Relaxed structures: CrY on amorphous Al2O3

The learned potential PET-MAD made the oxide and the electrode by melting and quenching. DFT then relaxed the atoms toward forces of 0.1 eV/Å.

A periodic stack of oxide and electrode (Al58Cr27O87Y27), relaxed in r2SCAN:
199
Lattice="10.5 0 0 0 10.5 0 0 0 27.1881" pbc="T T T"
Al 2.442 6.544 0.047
O 8.954 2.757 0.16
O 8.793 8.698 0.329
O 4.456 0.033 0.387
Al 1.561 3.354 0.441
O 9.064 6.156 0.365
O 6.327 7.038 0.406
O 0.826 7.107 0.356
Al 8.489 10.497 0.519
O 3.355 2.849 0.732
Al 4.69 1.645 0.867
O 0.203 4.384 1.019
O 1.846 9.819 1.085
Al 7.372 8.15 1.222
Al 5.089 6.065 1.257
O 0.967 1.84 1.371
O 3.434 6.601 1.603
O 6.982 9.784 1.561
Al 10.437 6.02 1.714
Al 9.102 2.722 1.943
O 8.624 0.997 2.013
O 5.767 1.751 2.249
O 7.706 3.757 2.426
O 5.703 5.295 2.682
O 7.392 7.295 2.718
Al 2.061 9.881 2.826
Al 7.034 0.499 2.852
Al 7.635 5.469 3.03
O 1.015 6.71 3.016
O 9.362 5.831 3.138
Al 1.01 1.717 3.164
Al 2.725 6.835 3.234
O 2.773 0.944 3.289
O 10.184 2.925 3.323
Al 6.314 3.046 3.371
O 0.5 10.472 3.567
O 2.879 8.57 3.734
O 7.257 1.742 4.226
Al 7.045 8.052 4.229
O 6.588 9.772 4.217
O 3.334 5.739 4.441
O 5.071 3.577 4.531
Al 5.214 5.419 4.543
Al 10.287 6.759 4.49
O 7.154 5.075 4.715
O 5.577 7.248 4.736
O 1.503 2.492 4.823
Al 0.104 3.633 4.913
Al 2.837 1.349 5.027
O 8.527 7.579 5.125
O 0.703 8.254 5.285
Al 0.26 9.993 5.274
O 0.214 5.311 5.484
O 4.516 1.266 5.622
Al 2.595 8.674 5.56
Al 5.681 10.41 5.631
Al 8.104 1.692 5.76
O 9.147 3.184 5.845
O 2.026 10.397 5.851
O 9.407 0.382 5.973
Al 7.848 4.386 6.152
O 4.483 9.232 6.201
Al 4.893 3.04 6.269
Al 3.026 5.419 6.321
O 4.896 5.496 6.425
Al 4.982 7.429 6.428
O 6.78 3.035 6.645
O 3.086 7.312 6.628
O 7.01 0.44 6.734
Al 8.103 7.356 6.846
O 8.362 5.639 7.277
O 6.441 7.514 7.403
O 8.98 8.641 7.582
Al 8.56 10.341 7.612
Y 3.378 0.326 8.035
Y 10.45 5.098 8.132
Y 6.586 2.042 8.692
Y 3.212 3.678 8.96
Y 2.505 7.287 8.973
Y 6.368 5.998 9.193
Y 0.097 1.606 9.464
Y 9.994 8.529 9.551
Cr 2.04 9.902 10.463
Cr 2.648 1.166 10.735
Y 4.972 9.022 10.815
Cr 8.1 7.282 11.271
Y 7.892 0.04 11.359
Y 8.6 4.099 11.384
Cr 0.333 6.472 11.428
Y 5.168 2.776 11.756
Cr 0.411 0.109 12.144
Y 3.65 5.967 12.082
Cr 1.729 8.127 12.064
Y 1.278 3.372 12.341
Cr 6.542 6.439 12.295
Cr 9.635 8.208 12.46
Y 3.181 0.088 13.297
Cr 8.539 6.117 13.428
Cr 8.969 1.97 13.526
Cr 0.469 6.207 13.554
Cr 4.984 8.292 13.712
Cr 7.33 8.474 13.652
Cr 9.092 10.287 13.885
Cr 0.835 9.177 13.957
Cr 0.611 1.315 14.348
Cr 5.74 6.462 14.33
Y 6.326 0.617 14.665
Y 6.839 3.932 14.729
Cr 9.906 3.87 14.664
Cr 9.802 7.928 14.867
Y 3.168 3.623 15.159
Y 2.661 7.365 15.241
Cr 8.888 5.947 15.555
Cr 8.908 1.717 15.752
Cr 0.552 5.295 15.759
Cr 7.273 7.539 15.826
Cr 5.47 8.699 15.813
Cr 8.537 9.627 15.964
Cr 0.172 10.248 16.005
Cr 0.482 2.532 16.193
Y 2.793 0.22 16.707
Y 5.106 5.987 17.203
Y 10.4 7.742 17.649
Y 8.702 4.298 17.766
Y 5.881 2.114 18.026
Y 1.624 4.295 18.242
Y 6.931 9.241 18.266
Y 9.717 0.989 18.5
O 4.96 5.774 19.51
O 1.973 6.208 19.61
O 8.027 5.082 19.882
O 9.875 7.65 19.881
O 6.099 2.576 20.182
Al 6.558 5.907 20.282
O 6.882 7.712 20.371
O 8.229 10.007 20.447
Al 6.892 0.787 20.506
Al 3.522 6.148 20.483
Al 0.671 6.782 20.689
Al 9.316 4.157 20.794
Al 8.616 8.361 20.888
O 4.116 7.552 21.431
O 5.379 10.236 21.386
Al 5.59 8.508 21.456
O 0.023 5.338 21.629
Al 6.385 3.345 21.728
O 6.11 5.197 21.932
O 1.35 7.839 21.931
O 2.835 5.442 22.024
O 8.226 3.578 22.155
O 6.986 1.424 22.287
O 9.11 7.927 22.547
Al 5.032 0.867 22.684
O 4.879 2.724 22.725
Al 1.281 5.118 22.884
Al 2.9 7.212 22.869
O 6.456 7.963 22.888
O 3.084 1.014 23.165
Al 8.193 2.263 23.322
Al 5.927 6.306 23.317
Al 3.138 2.788 23.391
O 1.486 3.447 23.47
Al 0.239 7.898 23.454
O 3.256 8.79 23.812
O 1.419 6.544 23.944
O 0.554 9.694 23.898
O 4.346 6.541 24.034
Al 7.989 7.972 23.998
O 9.682 1.673 24.112
Al 2.268 10.211 24.104
O 5.405 0.688 24.418
O 8.069 9.769 24.438
O 7.135 2.736 24.656
O 7.1 6.402 24.668
Al 5.415 2.404 24.837
Al 0.307 2.972 24.798
Al 9.688 10.466 24.789
O 3.881 3.287 24.915
O 9.603 7.72 24.973
Al 4.327 8.013 25.015
O 9.986 4.385 25.243
Al 6.569 10.222 25.349
O 5.792 8.719 25.514
O 2.255 10.474 25.855
O 1.206 2.344 26.151
Al 6.613 5.864 26.283
O 10.005 0.151 26.536
O 7.378 0.774 26.519
Al 7.381 2.644 26.503
O 3.305 7.907 26.466
Al 3.921 3.902 26.581
O 7.48 4.439 26.583
O 5.522 2.574 26.667
Al 9.82 7.517 26.698
Al 9.288 4.495 26.838
O 2.397 4.842 26.8
O 4.968 5.277 26.829
Al 1.082 0.738 27.104
Al 3.149 9.58 27.104

A periodic stack of oxide and electrode (Al58Cr27O87Y27), relaxed in r2SCAN:
199
Lattice="10.5 0 0 0 10.5 0 0 0 27.1914" pbc="T T T"
O 2.246 2.026 0.213
O 7.1 2.959 0.174
O 6.754 7.973 0.529
Al 8.199 1.64 0.638
O 2.107 10.034 0.788
Al 2.024 8.223 0.887
Al 0.235 10.257 0.897
O 0.145 3.531 1.121
O 5.043 3.964 1.106
Al 6.829 4.606 1.116
O 3.968 8.237 1.071
Al 1.298 5.019 1.294
O 0.269 8.592 1.629
Al 2.314 1.088 1.674
O 1.995 6.712 1.84
O 10.245 5.665 2.101
O 8.486 1.209 2.246
O 0.685 0.868 2.323
O 6.353 5.969 2.277
Al 7.081 7.559 2.297
Al 9.565 4.071 2.387
Al 4.023 3.634 2.521
O 7.819 4.121 2.506
O 2.492 4.439 2.509
Al 10.388 7.29 2.746
O 3.585 1.836 2.779
Al 4.264 8.337 2.803
O 5.991 8.708 3.122
O 8.63 7.595 3.199
Al 9.806 1.331 3.358
Al 2.372 5.933 3.566
O 3.534 9.688 3.736
O 9.914 3.092 3.809
Al 6.657 4.822 3.828
O 3.892 6.916 3.82
O 4.907 4.173 3.986
O 0.996 6.972 4.148
Al 4.08 0.866 4.175
O 9.652 0.342 4.72
O 5.838 0.748 4.675
Al 6.234 9.494 4.729
O 6.669 6.381 4.857
O 7.341 3.527 5.021
O 2.293 4.718 5.017
Al 8.389 7.169 5.014
O 9.173 5.582 5.066
Al 9.097 3.871 5.208
Al 5.005 6.851 5.239
O 7.656 8.91 5.48
Al 3.296 9.331 5.603
Al 6.457 2.17 5.731
O 4.961 8.606 5.663
O 3.253 0.628 5.75
Al 3.878 4.188 5.756
Al 0.843 7.195 5.897
Al 9.213 9.73 5.909
O 9.816 8.038 5.963
O 4.859 2.736 6.233
O 2.266 8.163 6.311
Al 1.223 4.167 6.409
O 4.367 5.766 6.423
O 10.152 3.25 6.497
O 2.626 3.311 7.071
O 1.016 5.835 7.087
Al 3.591 1.719 7.227
O 7.365 1.891 7.209
O 9.396 0.089 7.428
Al 9.196 1.91 7.728
Y 3.146 6.799 8.187
Y 6.702 7.365 8.708
Y 6.561 3.549 8.894
Y 10.302 5.901 9.087
Y 9.905 9.506 9.293
Y 6.498 0.262 9.381
Y 2.767 3.216 9.915
Y 3.149 10.105 9.975
Cr 4.79 5.491 10.381
Y 9.685 2.633 10.697
Cr 4.94 7.801 10.846
Cr 1.559 7.829 10.913
Cr 2.853 5.951 11.005
Cr 7.691 8.613 11.175
Y 7.666 5.702 11.322
Cr 7.048 1.992 11.581
Cr 0.836 5.107 11.568
Cr 4.706 1.608 11.762
Cr 5.542 3.709 11.829
Cr 10.306 7.135 12.011
Cr 5.43 10.242 12.157
Y 0.41 10.274 12.237
Cr 3.167 8.193 12.407
Cr 7.813 10.496 12.383
Cr 3.658 4.172 12.639
Cr 6.046 8.161 12.701
Cr 4.755 6.049 12.856
Cr 8.179 3.508 13.019
Cr 8.79 8.294 13.219
Cr 2.04 5.934 13.364
Cr 8.704 1.666 13.629
Y 0.941 3.094 13.817
Cr 9.864 5.784 13.833
Cr 1.18 7.879 13.797
Cr 7.556 6.468 13.928
Cr 6.175 4.849 14.062
Y 3.14 0.211 14.217
Y 5.935 2.038 14.435
Y 7.033 9.506 15.109
Y 3.82 7.559 15.201
Cr 9.525 7.211 15.443
Cr 1.187 5.74 15.546
Y 10.28 10.226 15.502
Y 3.818 4.264 15.595
Y 8.569 3.936 15.707
Cr 0.926 7.467 16.531
Y 6.688 6.456 16.662
Y 1.519 2.47 17.303
Y 8.289 1.452 17.909
Y 2.252 9.662 17.905
Y 2.881 6.115 18.288
Y 9.193 8.366 18.291
Y 9.821 5.091 18.418
Y 6.139 4.04 18.85
Al 3.294 1.153 19.729
O 7.286 0.949 19.898
O 4.815 2.462 20.02
O 7.914 8.918 19.979
O 2.006 10.356 20.036
O 10.273 4.137 20.433
O 4.735 5.027 20.39
O 9.81 1.328 20.537
Al 8.901 2.957 20.52
O 2.343 2.533 20.632
Al 8.532 10.412 20.718
O 4.583 0.053 20.798
Al 5.859 1.281 20.825
Al 7.534 7.409 20.836
Al 0.656 0.238 21.022
Al 3.787 3.611 20.968
O 5.569 7.697 21.146
Al 1.192 3.721 21.289
O 10.069 9.407 21.363
O 2.439 4.943 21.566
Al 5.457 6.017 21.625
O 7.175 5.668 21.657
Al 4.675 9.098 21.772
O 8.468 3.091 22.339
O 8.133 0.088 22.427
O 6.162 1.942 22.401
O 8.017 7.919 22.563
O 1.133 0.532 22.758
O 4.053 3.43 22.769
Al 8.168 4.787 22.811
O 3.224 9.03 22.867
O 0.751 3.313 22.967
Al 9.262 9.16 22.963
Al 3.254 4.962 23.133
Al 7.779 1.609 23.275
O 4.753 5.92 23.279
O 5.603 9.383 23.29
O 9.596 5.434 23.649
Al 1.723 9.581 23.6
Al 0.46 1.785 23.8
Al 5.158 2.438 23.822
Al 6.98 8.486 23.886
O 0.285 8.618 23.936
Al 0.51 4.576 24.181
O 9.35 1.309 24.342
Al 4.163 9.837 24.309
O 4.068 1.145 24.359
O 7.291 4.82 24.371
O 2.091 5.428 24.365
O 6.624 1.609 24.728
O 8.318 9.339 24.673
Al 5.664 5.573 24.863
O 6.581 7.237 25.108
O 2.513 9.997 25.14
O 1.439 2.087 25.199
O 5.034 3.847 25.258
Al 8.767 5.12 25.426
O 10.145 3.989 25.637
Al 0.125 8.076 25.648
Al 9.029 0.175 25.735
O 5.152 9.447 25.824
Al 2.903 1.206 25.859
O 9.344 6.875 25.903
Al 6.029 0.513 26.008
Al 2.624 6.029 26.009
O 4.37 6.492 26.046
O 1.669 7.514 26.392
Al 7.721 7.195 26.489
O 10.194 9.541 26.494
O 7.564 0.304 26.824
O 4.703 1.422 26.785
Al 0.657 2.81 26.759
Al 5.367 3.037 26.818
O 1.946 4.742 26.901
O 7.578 5.461 26.9
Al 5.067 7.991 26.873
O 9.856 1.379 27.046

A periodic stack of oxide and electrode (Al58Cr27O87Y27), relaxed in r2SCAN:
199
Lattice="10.5 0 0 0 10.5 0 0 0 28.0169" pbc="T T T"
O 8.295 8.213 0.097
O 6.083 10.411 0.418
O 0.571 0.598 0.473
O 8.251 1.805 0.625
O 5.695 7.312 0.566
Al 6.443 5.761 0.766
Al 6.653 8.748 0.783
Al 9.412 7.054 0.877
Al 2.091 1.257 1.423
Al 9.777 1.389 1.365
O 4.938 4.883 1.441
Al 3.398 5.928 1.353
Al 1.929 8.611 1.597
O 7.995 6.212 1.737
O 0.43 7.551 1.843
Al 7.095 0.781 1.852
O 3.054 2.625 2.08
O 5.951 2.034 2.272
Al 4.749 3.239 2.341
O 3.189 7.518 2.341
O 2.15 5.109 2.434
O 7.02 9.423 2.408
O 2.222 10.199 2.405
O 0.571 1.98 2.577
O 8.834 0.754 2.745
Al 1.049 6.334 3.116
Al 8.277 5.859 3.402
Al 2.334 3.47 3.506
O 10.026 5.544 3.461
Al 10.055 1.184 3.916
O 4.123 3.92 3.908
O 7.969 4.249 4.103
Al 6.982 8.877 4.079
Al 2.212 0.054 4.154
Al 3.612 7.702 4.171
O 8.062 7.344 4.35
O 5.477 7.943 4.366
O 2.645 1.72 4.535
O 1.699 7.229 4.497
Al 9.873 4.231 4.675
O 1.225 4.175 4.838
O 0.506 10.404 4.764
O 3.294 9.371 4.873
O 9.841 2.459 5.073
O 7.328 10.243 5.107
Al 4.424 4.69 5.439
O 3.936 6.391 5.433
O 5.512 2.079 5.739
Al 7.466 4.103 5.839
Al 3.801 1.975 5.854
O 6.041 5.154 5.99
Al 5.548 7.102 5.993
O 8.993 5.206 6.102
Al 8.588 6.992 6.055
Al 6.839 1.029 6.177
Al 1.254 7.247 6.237
O 10.056 7.927 6.267
Al 0.111 9.654 6.401
O 3.368 3.646 6.458
Al 1.651 4.164 6.6
O 7.903 2.532 6.651
Al 3.408 9.453 6.706
O 7.103 7.547 6.807
Al 9.682 2.14 6.864
O 1.717 8.887 6.899
O 3.524 0.678 7.037
O 4.79 8.413 7.106
O 1.679 5.836 7.173
O 9.757 0.412 7.267
O 0.617 3.017 7.461
O 6.538 0.185 7.752
Al 6.403 8.766 8.082
Y 4.741 1.126 8.866
Y 3.214 5.898 9.097
Y 8.233 0.243 9.43
Y 1.176 2.507 9.707
Y 6.161 3.937 10.632
Y 7.914 7.529 10.561
Y 1.133 9.38 10.573
Y 4.278 8.587 10.861
Cr 3.213 4.132 11.088
Y 0.445 5.664 11.469
Cr 5.384 6.247 11.633
Y 8.961 2.599 11.94
Y 3.753 1.269 12.162
Cr 3.248 5.973 12.268
Cr 9.538 10.085 12.332
Cr 0.884 1.344 12.634
Cr 1.999 3.61 12.687
Y 6.633 9.625 12.728
Cr 10.122 8.42 12.913
Cr 2.132 7.658 13.032
Y 7.731 5.667 13.523
Cr 5.095 7.303 13.521
Cr 1.434 10.048 13.456
Cr 3.663 9.242 13.807
Cr 0.175 3.807 13.906
Y 4.771 4.283 14.079
Y 6.894 1.788 14.395
Cr 1.959 5.42 14.49
Cr 10.472 6.305 14.525
Cr 1.194 8.247 15.118
Y 2.505 2.026 15.212
Cr 3.626 7.071 15.168
Y 10.022 0.991 15.253
Cr 9.22 3.873 15.389
Y 8.445 8.457 15.351
Cr 5.571 8.596 15.61
Cr 4.767 0.194 15.845
Cr 2.97 9.563 15.933
Cr 5.833 6.443 16.148
Cr 6.936 3.757 16.372
Cr 0.659 4.449 16.369
Cr 5.212 2.512 16.63
Cr 8.019 5.561 16.58
Cr 1.847 6.922 16.738
Cr 10.176 6.353 16.811
Y 3.43 4.739 17.264
Y 7.173 0.627 17.561
Y 0.719 9.233 17.829
Y 4.386 8.16 18.078
Y 3.444 1.257 18.281
Y 9.352 3.292 18.392
Y 7.926 7.465 18.622
Y 6.198 4.534 19.009
Y 0.796 6.066 19.547
O 8.34 1.411 19.562
Al 8.042 10.136 20.242
O 6.752 6.234 20.62
O 9.466 6.814 20.756
O 6.239 3.212 20.889
Al 8.366 5.349 21.016
O 1.932 9.302 20.966
Al 7.634 2.125 21.052
O 9.58 9.625 21.149
O 2.495 6.285 21.243
O 4.214 1.065 21.318
O 4.756 8.543 21.345
O 6.888 0.494 21.433
O 0.958 1.493 21.581
Al 2.947 8.013 21.563
Al 0.626 10.207 21.672
Al 4.885 2.719 21.771
O 3.177 3.35 21.81
Al 6.19 7.46 21.76
Al 5.361 10.229 21.891
Al 2.654 1.629 21.987
Al 9.237 8.053 22.013
O 8.816 2.614 22.171
O 7.566 8.345 22.288
Al 2.458 4.904 22.359
Al 10.455 2.784 22.481
O 0.681 4.521 22.629
O 8.347 5.551 22.979
O 10.373 7.387 23.329
O 2.767 7.873 23.334
O 5.672 6.898 23.395
O 0.603 9.887 23.404
O 5.163 2.554 23.5
O 2.77 1.079 23.647
Al 10.049 5.641 23.585
O 5.138 10.193 23.64
O 3.527 5.166 23.839
O 0.299 2.235 24.121
Al 4.027 6.885 24.135
Al 7.071 6.036 24.244
Al 1.19 8.321 24.267
Al 1.275 0.625 24.493
Al 4.37 1.207 24.473
Al 4.708 3.917 24.604
O 6.092 4.831 24.987
O 10.264 4.947 25.205
Al 5.392 9.314 25.213
O 3.734 2.733 25.503
O 1.898 9.528 25.484
O 8.192 6.616 25.578
O 1.568 6.985 25.584
O 4.248 7.899 25.604
Al 0.056 3.114 25.655
O 6.964 9.026 25.736
O 4.658 0.244 25.968
O 1.147 1.339 26.161
Al 8.432 8.378 26.294
O 9.953 9.232 26.275
O 8.976 3.294 26.45
Al 8.822 5.174 26.523
Al 2.72 7.935 26.6
Al 2.521 2.409 26.704
O 1.431 3.83 26.721
Al 1.183 5.65 26.75
Al 0.846 10.075 26.961
O 5.959 2.414 27.165
Al 5.044 1.012 27.517
Al 7.536 2.95 27.475
O 10.079 5.968 27.623
O 7.42 4.766 27.682
O 2.639 6.312 27.766
O 2.039 8.957 27.905
O 3.245 1.379 27.96

A periodic stack of oxide and electrode (Al58Cr27O87Y27), relaxed in r2SCAN:
199
Lattice="10.5 0 0 0 10.5 0 0 0 26.7762" pbc="T T T"
O 5.46 2.977 0.331
Al 7.738 6.407 0.269
O 8.339 2.43 0.432
Al 5.104 4.854 0.584
O 5.942 6.447 0.64
O 4.648 0.42 0.945
O 3.71 8.277 0.912
O 3.33 4.973 0.952
Al 2.086 7.415 1.217
Al 2.969 9.961 1.199
Al 0.834 1.932 1.303
Al 6.908 2.838 1.336
O 0.742 6.056 1.341
O 6.742 8.825 1.314
Al 8.613 0.823 1.493
O 8.646 6.951 1.674
Al 5.233 7.813 1.75
O 2.26 0.975 1.854
O 1.568 3.344 1.9
O 1.479 8.999 1.903
O 6.469 4.386 2.04
O 9.23 9.763 2.21
O 7.002 1.285 2.276
O 9.983 1.627 2.42
Al 2.128 4.968 2.446
Al 8.13 8.442 2.377
Al 5.421 0.486 2.549
Al 9.923 6.089 2.786
O 2.694 6.704 2.8
Al 2.812 2.304 3.016
O 4.984 9.317 3.027
Al 0.204 9.185 3.14
O 5.309 6.737 3.265
O 3.359 3.972 3.426
O 4.446 1.573 3.546
Al 6.575 5.412 3.491
O 10.017 7.662 3.686
O 0.694 5.167 3.783
O 8.317 5.7 3.818
O 7.498 8.334 4.012
Al 10.45 1.46 4.108
O 1.655 1.835 4.304
Al 3.561 7.098 4.293
Al 5.95 8.956 4.473
O 0.024 10.226 4.593
O 6.281 0.136 4.936
O 5.857 4.639 4.927
Al 8.618 7.188 4.903
Al 4.122 4.28 4.966
O 2.28 8.262 5.135
O 9.191 2.038 5.206
Al 4.92 1.45 5.341
Al 1.328 5.077 5.444
O 3.101 5.67 5.352
O 4.789 8.12 5.486
Al 7.68 1.093 5.655
O 3.765 2.829 5.887
O 3.597 0.395 5.983
Al 2.188 1.916 6.011
O 6.436 2.303 5.967
Al 3.5 9.183 6.11
O 1.008 3.484 6.168
Al 10.268 10.201 6.435
Al 6.595 4.041 6.563
Al 9.789 3.031 6.743
Al 1.491 7.75 6.694
O 8.51 10.416 6.66
O 8.403 4.215 6.814
O 0.844 6.134 6.791
O 0.992 0.928 6.939
O 0.19 8.736 7.311
O 2.982 8.318 7.574
Y 9.019 6.261 7.69
Y 5.281 6.843 8.055
Y 7.504 9.939 8.655
Y 0.784 1.785 9.084
Y 8.089 3.266 9.246
Y 4.643 3.713 9.238
Y 1.586 5.465 9.426
Y 3.289 9.318 9.603
Y 0.109 8.504 9.788
Cr 7.734 7.502 10.197
Cr 5.659 8.342 10.432
Cr 6.778 5.65 10.539
Cr 9.329 5.792 10.586
Cr 4.508 6.353 10.924
Y 5.582 1.095 11.167
Y 9.084 0.326 11.621
Cr 2.573 7.323 11.851
Cr 9.05 8.049 12.137
Cr 6.671 9.239 12.148
Y 9.912 3.402 12.194
Y 2.856 4.218 12.281
Cr 0.471 6.28 12.268
Y 2.077 0.7 12.366
Cr 4.325 8.812 12.383
Cr 6.302 6.909 12.519
Cr 8.448 6.066 12.677
Cr 0.93 8.562 12.844
Y 6.325 3.89 12.873
Cr 4.261 6.483 13.63
Cr 7.789 8.539 13.975
Cr 2.086 6.6 14.219
Cr 2.89 8.835 14.209
Cr 10.03 7.009 14.338
Cr 10.303 9.732 14.351
Cr 5.51 8.4 14.463
Y 4.752 0.643 14.562
Y 7.985 0.86 14.635
Cr 0.7 4.617 14.601
Cr 0.523 1.962 14.676
Cr 9.45 4.463 14.897
Cr 1.643 0.786 15.437
Y 6.953 5.999 15.392
Y 3.363 3.672 15.64
Cr 1.18 8.686 15.599
Cr 8.81 8.311 15.811
Cr 6.621 9.027 16.377
Y 3.962 7.276 16.605
Y 7.419 2.967 16.949
Y 0.254 6.232 17.058
Y 0.462 2.769 17.436
Y 9.738 10.243 17.471
Y 3.41 0.08 17.697
Y 7.469 7.289 18.579
O 9.575 6.11 19.001
Al 8.877 4.411 19.123
Y 6.653 0.424 19.39
O 10.49 0.432 19.467
O 2.728 0.253 19.857
O 10.322 3.372 20.018
Al 9.478 1.745 20.163
Al 3.872 1.663 20.347
O 8.746 8.219 20.323
Al 1.195 10.009 20.342
Al 10.15 7.053 20.391
O 1.061 8.211 20.418
O 7.741 4.684 20.515
O 7.753 2.003 20.702
O 5.147 3.141 20.822
O 1.148 5.804 20.831
O 2.607 3.137 20.944
O 6.387 7.18 21.011
Al 1.09 4.033 21.05
Al 6.805 3.368 21.427
Al 2.245 7.12 21.382
O 3.695 5.827 21.534
O 3.638 8.329 21.532
Al 3.929 4.085 21.648
Al 7.583 8.519 21.591
O 7.166 10.168 21.667
Al 7.632 5.954 21.828
O 9.406 6.232 21.848
O 9.739 1.179 21.868
Al 4.864 7.089 21.954
O 1.434 10.234 22.103
O 4.099 0.887 22.152
Al 3.166 9.882 22.305
Al 8.022 1.025 22.497
O 6.641 4.749 22.676
O 0.72 4.247 22.803
O 6.697 2.14 22.963
Al 0.205 5.966 22.976
O 1.459 7.229 23.111
O 7.657 7.583 23.075
Al 0.163 0.466 23.242
Al 5 1.887 23.326
O 4.372 3.594 23.327
O 5.205 6.727 23.671
O 3.269 9.135 23.953
O 8.925 0.673 24.079
O 1.145 1.797 24.06
Al 5.451 4.945 24.112
Al 0.531 3.414 24.334
O 9.948 5.873 24.546
Al 6.694 7.38 24.529
Al 1.679 8.348 24.552
O 0.758 9.864 24.606
O 9.307 3.191 24.784
O 4.831 1.003 24.898
Al 8.64 4.784 25.097
O 6.999 5.445 25.1
Al 4.295 9.79 25.196
O 5.841 8.96 25.289
Al 1.563 0.81 25.497
O 1.272 4.457 25.626
O 4.461 4.768 25.596
Al 8.986 1.537 25.686
O 7.898 7.724 25.858
O 1.466 7.351 26.071
O 2.83 2.36 26.17
Al 2.894 4.141 26.206
O 2.815 10.228 26.188
Al 0.297 5.904 26.279
Al 7.208 9.232 26.417
O 0.203 1.365 26.533
Al 4.419 1.702 26.508
O 8.209 0.115 26.617
O 9.08 5.255 26.727
